Relaxed structures from a DFT study of Mo on Al's site in YAl3N4 (Cm)

They can include metastable forms and reference structures, such as a clean host or a free molecule. Learned potentials proposed many of the starting structures, and made any amorphous part.

A periodic cell (Al26MoN36Y9, atomic moments summing to 2.4 μB), relaxed in r2SCAN:
72
Lattice="0 -9.8123 0 9.1326 0 5.0285 -8.6343 -4.9061 5.0669" pbc="T T T"
N 0.149 -8.236 1.275
N 0.175 -4.99 1.3
N 0.166 -1.641 1.29
Al 1.831 -8.219 2.073
Al 1.855 -4.942 2.083
Al 1.845 -1.663 2.077
Al -1.319 -8.232 2.416
Al -1.31 -4.993 2.4
Al -1.32 -1.644 2.397
Al 4.504 -9.83 2.557
N -1.29 -3.319 3.286
N -1.202 -9.856 3.415
N -1.2 -6.614 3.403
N 4.643 -8.165 3.488
N 4.682 -4.913 3.46
N 4.639 -1.673 3.502
N 1.275 -8.222 3.916
N 1.268 -4.922 3.923
N 1.248 -1.676 3.9
N -4.581 -9.822 3.991
N 7.082 -9.842 4.043
N -4.551 -6.607 4.022
N -4.713 -3.318 3.97
Al 0.309 -3.3 4.346
Al 0.397 -9.856 4.436
Al 0.402 -6.575 4.439
Al -5.481 -8.214 4.524
Al 6.264 -8.198 4.492
Al 6.312 -4.944 4.451
Al 6.274 -1.67 4.496
Al -5.445 -11.382 4.633
Al -5.449 -5.05 4.642
Y -2.656 -3.262 5.047
Y -2.662 -9.747 5.05
Y -8.621 -8.22 5.066
Y 3.156 -8.213 5.088
Y -2.615 -6.503 5.087
Y 3.179 -4.952 5.066
Y 3.117 -1.715 5.09
N -0.222 -12.955 6.173
N -2.679 -11.402 6.368
N 3.369 -9.876 6.401
N -2.547 -8.133 6.447
N 3.415 -6.574 6.42
N 3.561 -3.339 6.38
N 0.106 -9.85 6.53
N -5.815 -8.209 6.528
N 6.031 -8.214 6.521
N 0.248 -6.697 6.481
N 6.093 -4.993 6.476
N -2.708 -4.863 6.49
N 6.063 -1.654 6.511
N -5.82 -11.475 6.565
N -5.81 -4.948 6.578
Mo -0.799 -4.87 6.989
Al -0.946 -11.435 7.086
Al 5.081 -9.854 7.128
Al 5.113 -6.589 7.149
Al 5.269 -3.328 7.08
Al -0.83 -8.212 7.167
Al -4.089 -11.454 7.545
Al 1.909 -9.868 7.53
Al -4.058 -8.185 7.538
Al 1.954 -6.611 7.534
Al 2.699 -3.322 7.945
N 2.047 -8.236 8.515
N 2.132 -4.991 8.545
N 2.136 -11.471 8.554
N -1.46 -11.49 8.966
N -1.431 -8.203 9.027
Y 0.5 -11.502 10.016
Y 0.458 -4.957 9.991

A periodic cell (Al53MoN72Y18, charge +3), relaxed in r2SCAN:
144
Lattice="-6.4205 -3.2708 -10.0826 -5.9223 -11.4476 0.0128 -11.8446 6.5415 0.0256" pbc="T T T"
Y -6.437 -3.268 -10.079
Y -12.351 -1.661 -10.055
Y -18.245 -6.557 -10.034
Y -12.376 -4.912 -10.047
N -15.782 -6.595 -8.778
N -12.045 -6.556 -8.754
N -12.194 -13.066 -8.733
N -12.156 -9.789 -8.734
N -18.166 -4.895 -8.741
N -12.167 -3.284 -8.697
N -18.093 -1.635 -8.71
N -12.198 0.011 -8.733
N -18.102 1.633 -8.717
N -15.499 -9.77 -8.606
N -21.362 -8.18 -8.584
N -18.088 -8.233 -8.597
N -9.458 -8.197 -8.615
N -21.373 -4.908 -8.582
N -9.469 -4.89 -8.611
N -15.438 -3.297 -8.579
N -9.522 -1.619 -8.606
N -15.432 -0.004 -8.591
Al -10.328 -6.549 -8.077
Al -10.449 -9.806 -7.991
Mo -16.368 -8.164 -7.965
Al -22.346 -6.528 -7.959
Al -16.495 -4.822 -7.97
Al -10.459 -3.279 -7.967
Al -16.404 -1.631 -7.963
Al -10.525 -0.07 -7.958
Al -16.419 1.616 -7.971
Al -19.633 -4.901 -7.617
Al -7.722 -4.898 -7.62
Al -13.656 -3.274 -7.598
Al -19.562 -1.647 -7.591
Al -7.744 -1.633 -7.632
Al -13.688 -0.009 -7.615
Al -13.476 -9.817 -7.497
Al -19.712 -8.19 -7.549
Al -12.894 -6.528 -7.179
N -7.616 -3.258 -6.658
N -13.534 -11.454 -6.611
N -13.508 -8.189 -6.558
N -19.453 -6.559 -6.631
N -7.659 -6.544 -6.633
N -13.466 -4.872 -6.567
N -19.471 -3.287 -6.618
N -13.542 -1.632 -6.627
N -13.541 1.644 -6.617
N -11.051 -9.838 -6.102
N -16.947 -8.143 -6.135
N -11.203 -6.549 -6.144
N -16.979 -4.896 -6.114
N -11.001 -3.233 -6.08
N -16.983 -1.634 -6.099
N -5.119 -1.646 -6.126
N -11.053 0.01 -6.108
N -16.992 1.625 -6.109
Al -11.922 -11.485 -5.564
Al -6.036 -6.547 -5.606
Al -17.868 -3.255 -5.58
Al -6.013 -3.275 -5.625
Al -11.941 -1.63 -5.581
Al -11.911 -8.277 -5.455
Al -17.896 -6.458 -5.545
Al -11.91 -4.781 -5.475
Al -11.981 1.568 -5.546
Y -9.209 -6.546 -5.075
Y -9.104 -9.828 -5.02
Y -15.039 -4.901 -5.031
Y -9.065 -3.259 -5.012
Y -15.052 -1.637 -5.013
Y -9.117 -0.008 -5.016
Y -15.081 1.631 -5.01
Y -15.044 4.901 -5.008
Y -15.013 -8.176 -4.95
N -9.003 -11.46 -3.67
N -9.024 -8.159 -3.701
N -14.916 -6.523 -3.66
N -9.024 -4.94 -3.703
N -14.921 -3.28 -3.664
N -9 -1.626 -3.66
N -14.933 0.003 -3.671
N -8.995 1.624 -3.661
N -14.936 3.266 -3.663
N -18.169 -6.54 -3.567
N -6.332 -6.548 -3.576
N -18.189 -3.27 -3.559
N -6.349 -3.278 -3.587
N -12.269 -1.622 -3.572
N -6.329 -0.01 -3.562
N -12.245 1.642 -3.575
N -12.266 -8.195 -3.525
N -12.257 -4.896 -3.537
Al -7.299 -8.17 -2.971
Al -7.293 -4.924 -2.987
Al -13.218 -6.531 -2.912
Al -19.142 -4.897 -2.909
Al -13.224 -3.254 -2.91
Al -7.287 -1.638 -2.938
Al -13.234 -0.002 -2.934
Al -7.296 1.602 -2.905
Al -13.228 3.271 -2.93
Al -10.489 -8.199 -2.57
Al -10.512 -4.905 -2.604
Al -16.414 -3.273 -2.567
Al -4.576 -3.273 -2.578
Al -10.519 -1.613 -2.6
Al -16.411 -0.007 -2.555
Al -4.561 -0.009 -2.573
Al -10.482 1.633 -2.556
Al -16.402 -6.536 -2.547
N -10.369 -9.814 -1.58
N -10.406 -6.544 -1.6
N -16.288 -4.904 -1.573
N -4.469 -4.912 -1.588
N -10.425 -3.265 -1.641
N -16.283 -1.648 -1.575
N -4.463 -1.637 -1.582
N -10.376 -0.003 -1.582
N -10.363 3.272 -1.586
N -7.872 -8.167 -1.095
N -13.787 -6.545 -1.055
N -7.901 -4.903 -1.121
N -7.878 -1.656 -1.07
N -13.803 0.001 -1.081
N -1.941 0.007 -1.091
N -7.863 1.615 -1.052
N -13.791 3.271 -1.072
N -13.754 -3.273 -1.04
Al -8.754 -6.543 -0.706
Al -8.79 -3.272 -0.72
Al -8.75 -9.812 -0.567
Al -14.679 -4.899 -0.558
Al -2.837 -4.909 -0.593
Al -2.827 -1.629 -0.586
Al -8.765 -0.016 -0.555
Al -14.67 -1.638 -0.549
Al -8.756 3.256 -0.549
Y -5.935 -8.164 0.001
Y -11.882 -6.56 0.008
Y -5.983 -4.892 0.002
Y -11.892 0.024 0.006
Y -11.866 3.271 0.026

A periodic cell (Al53MoN72Y18, charge +1, atomic moments summing to 1.7 μB), relaxed in r2SCAN:
144
Lattice="-6.4205 -3.2708 -10.0826 -5.9223 -11.4476 0.0128 -11.8446 6.5415 0.0256" pbc="T T T"
Y -18.26 -0.001 -10.055
Y -18.249 -9.789 -10.03
Y -18.248 -6.559 -10.029
N -12.183 -13.087 -8.726
N -12.17 -9.82 -8.742
N -12.17 -6.536 -8.739
N -18.107 -4.916 -8.708
N -12.188 -3.264 -8.724
N -18.11 -1.638 -8.71
N -12.188 0.015 -8.722
N -18.105 1.636 -8.711
N -15.381 -9.896 -8.637
N -21.337 -8.176 -8.576
N -18.043 -8.175 -8.595
N -9.515 -8.178 -8.613
N -15.378 -6.455 -8.634
N -21.356 -4.907 -8.584
N -9.516 -4.908 -8.616
N -15.439 -3.255 -8.598
N -9.52 -1.647 -8.616
N -15.438 0.003 -8.599
Al -10.473 -9.812 -7.997
Al -22.324 -6.538 -7.958
Al -10.471 -6.542 -7.995
Al -16.412 -4.846 -7.961
Al -10.482 -3.282 -7.985
Al -16.408 -1.623 -7.969
Al -10.492 -0.056 -7.976
Al -16.403 1.634 -7.969
Mo -16.201 -8.175 -7.901
Al -13.608 -9.855 -7.604
Al -13.606 -6.497 -7.6
Al -19.6 -4.902 -7.598
Al -7.747 -4.908 -7.63
Al -13.668 -3.259 -7.614
Al -19.595 -1.634 -7.604
Al -7.745 -1.648 -7.632
Al -13.68 -0.001 -7.611
Al -19.61 -8.177 -7.543
N -13.617 -8.177 -6.68
N -13.547 -11.466 -6.624
N -19.48 -6.529 -6.599
N -7.636 -6.542 -6.643
N -13.546 -4.887 -6.617
N -19.475 -3.27 -6.616
N -7.629 -3.274 -6.647
N -13.547 -1.631 -6.626
N -13.56 1.625 -6.609
N -11.084 -9.805 -6.131
N -11.083 -6.547 -6.128
N -16.973 -4.901 -6.098
N -11.045 -3.271 -6.114
N -16.974 -1.632 -6.102
N -5.13 -1.637 -6.131
N -11.053 -0.002 -6.112
N -16.981 1.634 -6.106
N -17.032 -8.175 -6.016
Al -11.939 -11.457 -5.596
Al -11.964 -8.176 -5.612
Al -6.023 -6.542 -5.617
Al -11.936 -4.895 -5.59
Al -17.866 -3.261 -5.582
Al -6.019 -3.273 -5.622
Al -11.94 -1.643 -5.593
Al -11.971 1.601 -5.553
Al -17.891 -6.504 -5.543
Y -9.146 -9.812 -5.045
Y -15.05 -8.173 -4.976
Y -9.145 -6.54 -5.042
Y -15.043 -4.901 -5.003
Y -9.117 -3.274 -5.029
Y -15.046 -1.637 -5.012
Y -3.217 -1.634 -5.028
Y -9.123 -0.003 -5.025
Y -15.069 1.631 -5.003
N -8.989 -11.435 -3.685
N -8.994 -8.177 -3.694
N -8.992 -4.913 -3.68
N -14.9 -3.269 -3.657
N -8.989 -1.638 -3.678
N -14.909 -0.006 -3.662
N -8.987 1.627 -3.672
N -14.906 3.268 -3.663
N -12.255 -8.177 -3.577
N -14.904 -6.532 -3.649
N -6.315 -6.545 -3.575
N -12.238 -4.904 -3.558
N -6.318 -3.272 -3.579
N -12.239 -1.634 -3.557
N -6.315 0 -3.579
N -18.164 -6.532 -3.531
N -18.155 -3.271 -3.548
N -12.241 1.628 -3.543
Al -7.28 -8.183 -2.964
Al -7.275 -4.911 -2.961
Al -7.274 -1.631 -2.956
Al -13.195 -6.536 -2.919
Al -19.132 -4.896 -2.916
Al -13.196 -3.268 -2.92
Al -13.208 -0.005 -2.92
Al -7.279 1.63 -2.941
Al -13.206 3.27 -2.922
Al -10.482 -8.184 -2.59
Al -10.482 -4.907 -2.584
Al -16.388 -3.269 -2.556
Al -4.549 -3.273 -2.586
Al -10.479 -1.63 -2.578
Al -16.392 -0.005 -2.556
Al -4.548 0.002 -2.59
Al -10.47 1.632 -2.562
Al -16.392 -6.535 -2.547
N -10.357 -9.81 -1.595
N -10.369 -6.548 -1.593
N -16.261 -4.902 -1.563
N -4.428 -4.907 -1.6
N -10.363 -3.271 -1.586
N -16.26 -1.639 -1.569
N -4.423 -1.634 -1.608
N -10.348 -0.003 -1.582
N -10.341 3.273 -1.585
N -7.846 -8.187 -1.101
N -7.855 -4.908 -1.089
N -7.838 -1.625 -1.092
N -13.77 -0.001 -1.057
N -1.929 0.003 -1.091
N -7.844 1.638 -1.075
N -13.768 3.27 -1.058
N -13.745 -6.537 -1.045
N -13.745 -3.273 -1.045
Al -8.739 -9.816 -0.572
Al -8.726 -6.562 -0.639
Al -2.812 -4.906 -0.573
Al -8.722 -3.251 -0.634
Al -2.811 -1.636 -0.577
Al -8.732 0.007 -0.565
Al -8.728 3.275 -0.556
Al -14.65 -4.904 -0.542
Al -14.649 -1.637 -0.541
Y -5.922 -8.188 0
Y -5.924 -4.906 0.006
Y -5.914 -1.626 0.004
Y -11.846 -0.002 0.026
Y -0.003 -0.004 -0.003
Y -5.921 1.644 0.011

A periodic cell (Al53MoN72Y18, charge -1, atomic moments summing to 1.7 μB), relaxed in r2SCAN:
144
Lattice="-6.4205 -3.2708 -10.0826 -5.9223 -11.4476 0.0128 -11.8446 6.5415 0.0256" pbc="T T T"
Y -12.341 -8.176 -10.059
Y -18.244 -3.315 -10.053
Y -18.17 -9.72 -10.028
Y -18.158 -6.632 -10.015
N -12.201 -13.082 -8.726
N -15.328 -9.995 -8.666
N -12.16 -9.827 -8.734
N -12.158 -6.524 -8.735
N -15.319 -6.359 -8.666
N -18.099 -4.954 -8.696
N -12.199 -3.253 -8.742
N -18.109 -1.659 -8.718
N -12.198 0.048 -8.723
N -18.118 1.622 -8.712
N -9.512 -8.184 -8.602
N -21.356 -4.916 -8.572
N -9.516 -4.909 -8.6
N -15.442 -3.243 -8.605
N -9.533 -1.659 -8.605
N -15.449 0.004 -8.605
N -21.392 -8.178 -8.55
N -18.216 -8.183 -8.506
Mo -16.254 -8.177 -8.164
Al -10.472 -9.824 -7.989
Al -10.472 -6.542 -7.988
Al -16.391 -4.865 -7.956
Al -10.496 -3.28 -7.993
Al -16.402 -1.628 -7.976
Al -10.493 -0.039 -7.98
Al -16.415 1.629 -7.96
Al -22.341 -6.538 -7.947
Al -13.632 -9.858 -7.62
Al -13.626 -6.494 -7.617
Al -19.596 -4.922 -7.589
Al -7.752 -4.914 -7.628
Al -13.673 -3.257 -7.62
Al -19.59 -1.647 -7.606
Al -7.759 -1.646 -7.629
Al -13.689 0.016 -7.606
Al -19.684 -8.177 -7.467
N -13.561 -8.177 -6.69
N -13.545 -11.468 -6.617
N -7.634 -6.555 -6.646
N -13.541 -4.88 -6.616
N -19.458 -3.272 -6.621
N -7.638 -3.279 -6.647
N -13.555 -1.633 -6.638
N -13.643 1.593 -6.552
N -19.548 -6.496 -6.537
N -11.064 -9.819 -6.123
N -11.069 -6.541 -6.123
N -16.973 -4.911 -6.081
N -11.056 -3.265 -6.124
N -16.961 -1.636 -6.101
N -5.152 -1.641 -6.128
N -11.085 0.007 -6.112
N -17.006 1.627 -6.104
N -17.156 -8.176 -5.909
Al -11.949 -11.454 -5.592
Al -11.96 -8.182 -5.612
Al -11.938 -4.896 -5.592
Al -17.852 -3.274 -5.581
Al -6.034 -3.274 -5.621
Al -11.949 -1.632 -5.601
Al -17.87 -0.015 -5.589
Al -17.92 -6.533 -5.519
Al -12.011 1.633 -5.536
Y -9.126 -9.838 -5.05
Y -15.133 -8.164 -5.104
Y -9.139 -6.554 -5.039
Y -15.036 -4.907 -4.998
Y -9.133 -3.261 -5.036
Y -15.031 -1.648 -5.005
Y -3.265 -1.636 -4.978
Y -9.149 0.03 -5.05
Y -15.12 1.619 -4.949
N -8.977 -8.204 -3.717
N -14.897 -6.568 -3.679
N -8.963 -4.909 -3.709
N -8.982 -1.606 -3.718
N -8.998 1.673 -3.715
N -8.992 -11.431 -3.647
N -12.227 -8.188 -3.583
N -6.3 -6.555 -3.577
N -12.235 -4.91 -3.576
N -14.886 -3.276 -3.643
N -6.302 -3.267 -3.583
N -12.243 -1.63 -3.567
N -14.909 -0.033 -3.634
N -6.313 0.008 -3.578
N -14.905 3.265 -3.627
N -18.178 -6.514 -3.471
N -18.147 -3.279 -3.536
N -12.263 1.612 -3.489
Al -7.281 -8.191 -2.958
Al -7.259 -4.911 -2.962
Al -7.284 -1.623 -2.965
Al -7.295 1.655 -2.969
Al -13.187 -6.56 -2.933
Al -19.132 -4.9 -2.885
Al -13.173 -3.274 -2.905
Al -13.204 -0.01 -2.899
Al -13.2 3.27 -2.902
Al -10.465 -8.19 -2.601
Al -16.378 -6.542 -2.558
Al -10.46 -4.908 -2.603
Al -4.548 -3.274 -2.556
Al -10.466 -1.619 -2.599
Al -4.559 0.012 -2.566
Al -10.466 1.652 -2.579
Al -16.374 -3.282 -2.544
Al -16.388 -0.029 -2.532
N -10.347 -6.561 -1.662
N -10.35 -3.25 -1.664
N -10.352 -9.807 -1.579
N -16.224 -4.912 -1.558
N -4.42 -4.921 -1.585
N -4.43 -1.632 -1.582
N -10.343 0.011 -1.6
N -10.326 3.281 -1.579
N -16.25 -1.661 -1.543
N -7.852 -8.182 -1.115
N -7.805 -4.907 -1.12
N -7.855 -1.63 -1.125
N -1.922 0.006 -1.056
N -7.846 1.64 -1.096
N -13.71 -6.54 -1.047
N -13.704 -3.281 -1.025
N -13.765 -0.015 -1.029
N -13.773 3.269 -1.03
Al -8.736 -9.803 -0.559
Al -8.753 -6.51 -0.592
Al -8.752 -3.302 -0.592
Al -8.729 0.002 -0.586
Al -8.709 3.287 -0.56
Al -14.608 -4.911 -0.522
Al -14.631 -1.662 -0.513
Al -2.813 -1.633 -0.549
Al -14.648 1.624 -0.528
Y -5.948 -8.183 0.001
Y -17.739 -4.911 0.039
Y -5.96 -1.624 0.001
Y -5.931 1.674 0.007
Y -11.827 3.254 0.024

A periodic cell (Al53MoN72Y18, atomic moments summing to 0.9 μB), relaxed in r2SCAN:
144
Lattice="-6.4205 -3.2708 -10.0826 -5.9223 -11.4476 0.0128 -11.8446 6.5415 0.0256" pbc="T T T"
Y -12.334 -11.425 -10.064
Y -12.408 -8.168 -10.055
Y -12.349 -1.607 -10.059
Y -18.217 -9.72 -10.009
Y -24.146 -8.178 -10.037
Y -18.155 -6.559 -10.014
Y -12.403 -4.894 -10.05
N -15.711 -6.456 -8.886
N -12.031 -6.533 -8.758
N -12.196 -13.069 -8.725
N -12.144 -9.79 -8.712
N -18.183 -4.866 -8.72
N -12.167 -3.255 -8.718
N -18.091 -1.628 -8.714
N -12.186 0.049 -8.719
N -18.104 1.626 -8.711
N -15.306 -9.909 -8.637
N -21.402 -8.174 -8.57
N -9.457 -8.192 -8.601
N -18.236 -8.139 -8.558
N -21.385 -4.906 -8.583
N -9.468 -4.886 -8.596
N -15.433 -3.273 -8.601
N -9.514 -1.631 -8.597
N -15.437 -0.001 -8.612
Mo -16.27 -8.13 -8.065
Al -10.331 -6.541 -8.064
Al -10.452 -9.811 -7.972
Al -16.462 -4.874 -8.01
Al -10.461 -3.261 -7.975
Al -16.391 -1.631 -7.979
Al -10.479 -0.012 -7.984
Al -16.406 1.626 -7.965
Al -22.34 -6.536 -7.943
Al -13.6 -9.838 -7.585
Al -19.643 -4.892 -7.603
Al -7.72 -4.899 -7.615
Al -13.658 -3.267 -7.615
Al -19.558 -1.642 -7.595
Al -7.743 -1.631 -7.622
Al -13.691 0.012 -7.616
Al -19.699 -8.154 -7.501
Al -12.914 -6.541 -7.194
N -13.522 -11.458 -6.605
N -13.443 -8.219 -6.578
N -19.569 -6.48 -6.559
N -7.654 -6.545 -6.626
N -13.453 -4.863 -6.579
N -19.46 -3.259 -6.615
N -7.623 -3.265 -6.648
N -13.544 -1.634 -6.644
N -13.652 1.606 -6.587
N -11.192 -6.541 -6.156
N -10.999 -9.852 -6.081
N -16.984 -4.92 -6.125
N -11.007 -3.225 -6.093
N -5.142 -1.652 -6.119
N -16.964 -1.635 -6.104
N -11.073 0.034 -6.121
N -17.013 1.622 -6.106
N -17.174 -8.173 -6.049
Al -11.926 -11.472 -5.573
Al -6.032 -6.556 -5.602
Al -17.939 -6.519 -5.566
Al -17.848 -3.275 -5.597
Al -6.026 -3.277 -5.619
Al -11.938 -1.604 -5.606
Al -12.029 1.634 -5.576
Al -11.91 -8.3 -5.465
Al -11.906 -4.785 -5.485
Y -15.149 -8.158 -5.156
Y -9.211 -6.567 -5.073
Y -15.04 -4.918 -5.053
Y -9.138 0.036 -5.051
Y -9.064 -9.843 -5.001
Y -9.078 -3.254 -5.015
Y -15.028 -1.645 -5.013
Y -3.256 -1.633 -4.972
Y -15.122 1.624 -4.967
N -8.987 -8.169 -3.697
N -14.901 -6.573 -3.72
N -8.99 -4.949 -3.732
N -14.895 -3.297 -3.676
N -8.985 -1.591 -3.705
N -8.998 1.699 -3.732
N -8.987 -11.449 -3.62
N -6.307 -6.554 -3.569
N -12.236 -4.91 -3.551
N -18.162 -3.281 -3.554
N -6.333 -3.272 -3.578
N -12.267 -1.617 -3.588
N -14.928 -0.022 -3.649
N -6.312 0.009 -3.561
N -14.932 3.259 -3.623
N -12.206 -8.199 -3.52
N -18.172 -6.536 -3.514
N -12.266 1.631 -3.534
Al -7.274 -8.181 -2.953
Al -7.284 -4.93 -2.971
Al -7.284 -1.614 -2.957
Al -7.308 1.645 -2.952
Al -13.208 -6.562 -2.935
Al -19.117 -4.915 -2.885
Al -13.194 -3.268 -2.904
Al -13.222 0.004 -2.922
Al -13.217 3.269 -2.913
Al -10.452 -8.186 -2.554
Al -16.373 -6.549 -2.578
Al -10.472 -4.92 -2.607
Al -16.379 -3.289 -2.564
Al -10.499 -1.609 -2.629
Al -10.47 1.658 -2.597
Al -4.57 -3.275 -2.544
Al -16.397 -0.023 -2.533
Al -4.557 0.012 -2.547
N -10.394 -3.258 -1.72
N -10.337 -9.806 -1.554
N -10.354 -6.545 -1.608
N -16.238 -4.92 -1.579
N -4.462 -4.923 -1.563
N -16.259 -1.667 -1.562
N -4.452 -1.63 -1.558
N -10.355 0.012 -1.617
N -10.337 3.277 -1.591
N -7.836 -8.18 -1.096
N -13.733 -6.545 -1.062
N -7.878 -4.899 -1.127
N -7.868 -1.631 -1.117
N -13.789 -0.004 -1.059
N -1.905 0.002 -1.056
N -7.852 1.631 -1.088
N -13.716 -3.276 -1.035
N -13.786 3.268 -1.042
Al -8.799 -3.256 -0.696
Al -8.74 -6.548 -0.608
Al -2.824 -4.916 -0.567
Al -2.81 -1.625 -0.558
Al -8.748 0 -0.589
Al -8.725 3.28 -0.564
Al -8.719 -9.811 -0.543
Al -14.623 -4.905 -0.54
Al -14.638 -1.658 -0.531
Y -11.857 0.02 0.001
Y -11.839 3.276 0.018

A periodic cell (Al53MoN72Y18, charge +2, atomic moments summing to 0.9 μB), relaxed in r2SCAN:
144
Lattice="-6.4205 -3.2708 -10.0826 -5.9223 -11.4476 0.0128 -11.8446 6.5415 0.0256" pbc="T T T"
Y -12.378 -4.911 -10.054
Y -6.421 -3.272 -10.075
Y -12.345 -1.64 -10.056
Y -18.284 -9.806 -10.049
Y -18.23 -6.551 -10.036
N -12.047 -6.55 -8.758
N -15.788 -6.54 -8.838
N -12.191 -13.071 -8.729
N -12.159 -9.792 -8.724
N -18.183 -4.881 -8.74
N -12.167 -3.279 -8.706
N -18.094 -1.633 -8.71
N -12.19 0.018 -8.725
N -18.097 1.631 -8.712
N -15.402 -9.824 -8.59
N -21.36 -8.177 -8.579
N -18.103 -8.196 -8.6
N -9.461 -8.197 -8.61
N -21.379 -4.907 -8.581
N -9.466 -4.891 -8.607
N -15.442 -3.29 -8.584
N -9.517 -1.628 -8.603
N -15.433 -0.005 -8.597
Al -10.334 -6.548 -8.075
Al -10.458 -9.809 -7.981
Mo -16.294 -8.127 -7.983
Al -22.34 -6.535 -7.955
Al -16.498 -4.833 -7.989
Al -10.461 -3.276 -7.971
Al -16.402 -1.63 -7.965
Al -10.504 -0.048 -7.967
Al -16.406 1.622 -7.967
Al -13.566 -9.83 -7.561
Al -19.637 -4.898 -7.607
Al -7.718 -4.899 -7.616
Al -13.656 -3.273 -7.605
Al -19.562 -1.648 -7.592
Al -7.741 -1.635 -7.627
Al -13.686 -0.004 -7.614
Al -19.67 -8.172 -7.545
Al -12.903 -6.535 -7.184
N -7.616 -3.263 -6.651
N -13.532 -11.455 -6.614
N -13.512 -8.202 -6.575
N -19.485 -6.534 -6.605
N -7.658 -6.546 -6.63
N -13.466 -4.873 -6.572
N -19.469 -3.278 -6.613
N -13.544 -1.636 -6.631
N -13.573 1.633 -6.618
N -11.029 -9.841 -6.092
N -17.006 -8.176 -6.101
N -11.204 -6.553 -6.148
N -16.982 -4.909 -6.123
N -11.002 -3.236 -6.084
N -16.978 -1.636 -6.097
N -5.125 -1.646 -6.125
N -11.056 0.012 -6.113
N -16.994 1.622 -6.104
Al -11.926 -11.477 -5.573
Al -17.899 -6.495 -5.554
Al -6.036 -6.549 -5.601
Al -17.864 -3.264 -5.583
Al -6.013 -3.276 -5.621
Al -11.939 -1.623 -5.589
Al -11.984 1.598 -5.573
Al -11.92 -8.291 -5.466
Al -11.911 -4.785 -5.477
Y -9.211 -6.555 -5.072
Y -9.09 -9.831 -5.007
Y -15.049 -8.167 -4.986
Y -15.043 -4.905 -5.036
Y -9.068 -3.261 -5.01
Y -15.045 -1.637 -5.01
Y -3.216 -1.64 -5.017
Y -9.122 0.01 -5.026
Y -15.083 1.633 -5.003
N -8.994 -11.458 -3.654
N -9.01 -8.158 -3.691
N -14.909 -6.529 -3.667
N -9.013 -4.945 -3.706
N -14.909 -3.286 -3.668
N -8.994 -1.615 -3.673
N -14.93 -0.001 -3.667
N -8.99 1.643 -3.673
N -6.321 -6.551 -3.57
N -18.176 -3.274 -3.555
N -6.344 -3.277 -3.582
N -12.267 -1.623 -3.575
N -6.32 -0.003 -3.562
N -12.249 1.639 -3.567
N -14.93 3.264 -3.649
N -12.246 -8.194 -3.523
N -18.165 -6.541 -3.55
N -12.247 -4.904 -3.537
Al -7.286 -8.173 -2.963
Al -7.289 -4.929 -2.98
Al -13.214 -6.54 -2.913
Al -19.13 -4.904 -2.904
Al -13.212 -3.26 -2.907
Al -7.283 -1.629 -2.946
Al -13.228 0.002 -2.937
Al -7.294 1.614 -2.914
Al -13.219 3.268 -2.924
Al -10.474 -8.195 -2.558
Al -16.395 -6.536 -2.551
Al -10.495 -4.914 -2.595
Al -16.4 -3.276 -2.566
Al -4.573 -3.275 -2.57
Al -10.512 -1.614 -2.608
Al -16.404 -0.009 -2.55
Al -4.557 -0.006 -2.567
Al -10.48 1.639 -2.569
N -10.415 -3.263 -1.662
N -10.353 -9.815 -1.572
N -10.383 -6.545 -1.582
N -16.272 -4.905 -1.57
N -4.462 -4.915 -1.582
N -16.271 -1.651 -1.574
N -4.454 -1.638 -1.576
N -10.369 0 -1.592
N -10.351 3.273 -1.587
N -7.851 -8.175 -1.091
N -13.771 -6.545 -1.053
N -7.892 -4.903 -1.118
N -7.873 -1.647 -1.085
N -13.8 0 -1.079
N -1.926 0.002 -1.081
N -7.855 1.619 -1.058
N -13.784 3.268 -1.061
N -13.748 -3.275 -1.04
Al -8.737 -6.552 -0.659
Al -8.79 -3.265 -0.717
Al -8.735 -9.815 -0.557
Al -2.831 -4.911 -0.585
Al -2.818 -1.631 -0.579
Al -8.759 -0.01 -0.565
Al -8.743 3.262 -0.551
Al -14.662 -4.901 -0.548
Al -14.658 -1.643 -0.544
Y -5.916 -8.169 0.009
Y -5.976 -4.896 0.008
Y -11.885 0.027 0
Y -11.854 3.273 0.026

A periodic cell (Al26MoN36Y9, charge +3), relaxed in r2SCAN:
72
Lattice="0 -9.8123 0 9.1326 0 5.0285 -8.6343 -4.9061 5.0669" pbc="T T T"
Y 0.058 -9.806 0.108
N 0.159 -8.139 1.37
N 0.147 -4.897 1.357
N 0.159 -1.657 1.37
Al 1.867 -8.141 2.087
Al 1.869 -4.896 2.061
Al 1.867 -1.653 2.088
Al -1.349 -8.172 2.445
Al -1.361 -4.896 2.424
Al -1.347 -1.621 2.447
Al 4.51 -9.8 2.497
N -1.212 -9.802 3.418
N 4.741 -8.179 3.41
N -1.26 -6.535 3.436
N 4.719 -4.895 3.416
N -1.259 -3.26 3.438
N 4.741 -1.608 3.41
N 1.27 -4.896 3.934
N -4.624 -9.8 3.957
N 1.29 -8.161 3.954
N -4.645 -6.525 3.963
N -4.651 -3.267 3.96
N 1.289 -1.629 3.955
Al 0.402 -6.534 4.318
Al 0.403 -3.259 4.327
Al -5.507 -11.417 4.495
Al 0.397 -9.802 4.452
Al -5.512 -8.184 4.495
Al 6.294 -8.084 4.5
Al -5.519 -4.898 4.495
Al 6.311 -4.895 4.471
Al 6.296 -1.706 4.5
Y -2.734 -13.07 5.041
Y 3.217 -11.443 5.04
Y -2.701 -9.801 5.026
Y 3.219 -8.164 5.041
Y -2.727 -6.521 5.045
Y 3.204 -4.898 5.02
Y -8.622 -11.426 5.069
Y -8.623 -8.178 5.068
N -2.56 -11.454 6.371
N 3.354 -9.804 6.372
N -2.563 -8.143 6.369
N 3.377 -6.523 6.375
N 3.381 -3.271 6.373
N -5.804 -11.436 6.521
N 0.099 -9.798 6.517
N -5.804 -8.17 6.523
N 6.031 -8.167 6.473
N 0.074 -6.511 6.547
N -5.795 -4.897 6.518
N -2.443 -4.89 6.518
N 6.03 -4.896 6.488
N 0.074 -3.282 6.535
N 6.033 -1.623 6.472
Al 5.055 -9.802 7.117
Al 5.08 -6.52 7.116
Al 5.082 -3.271 7.115
Al -0.897 -11.364 7.165
Al -0.9 -8.234 7.165
Mo -0.752 -4.893 7.2
Al -4.047 -11.424 7.491
Al 1.889 -9.802 7.493
Al -4.048 -8.176 7.492
Al 2.026 -6.548 7.584
Al 2.037 -3.243 7.589
N 2.012 -11.426 8.491
N 2.01 -8.178 8.489
N 1.962 -4.895 8.5
N -1.428 -11.425 9.008
N -1.429 -8.177 9.009
N -1.376 -4.894 9.004
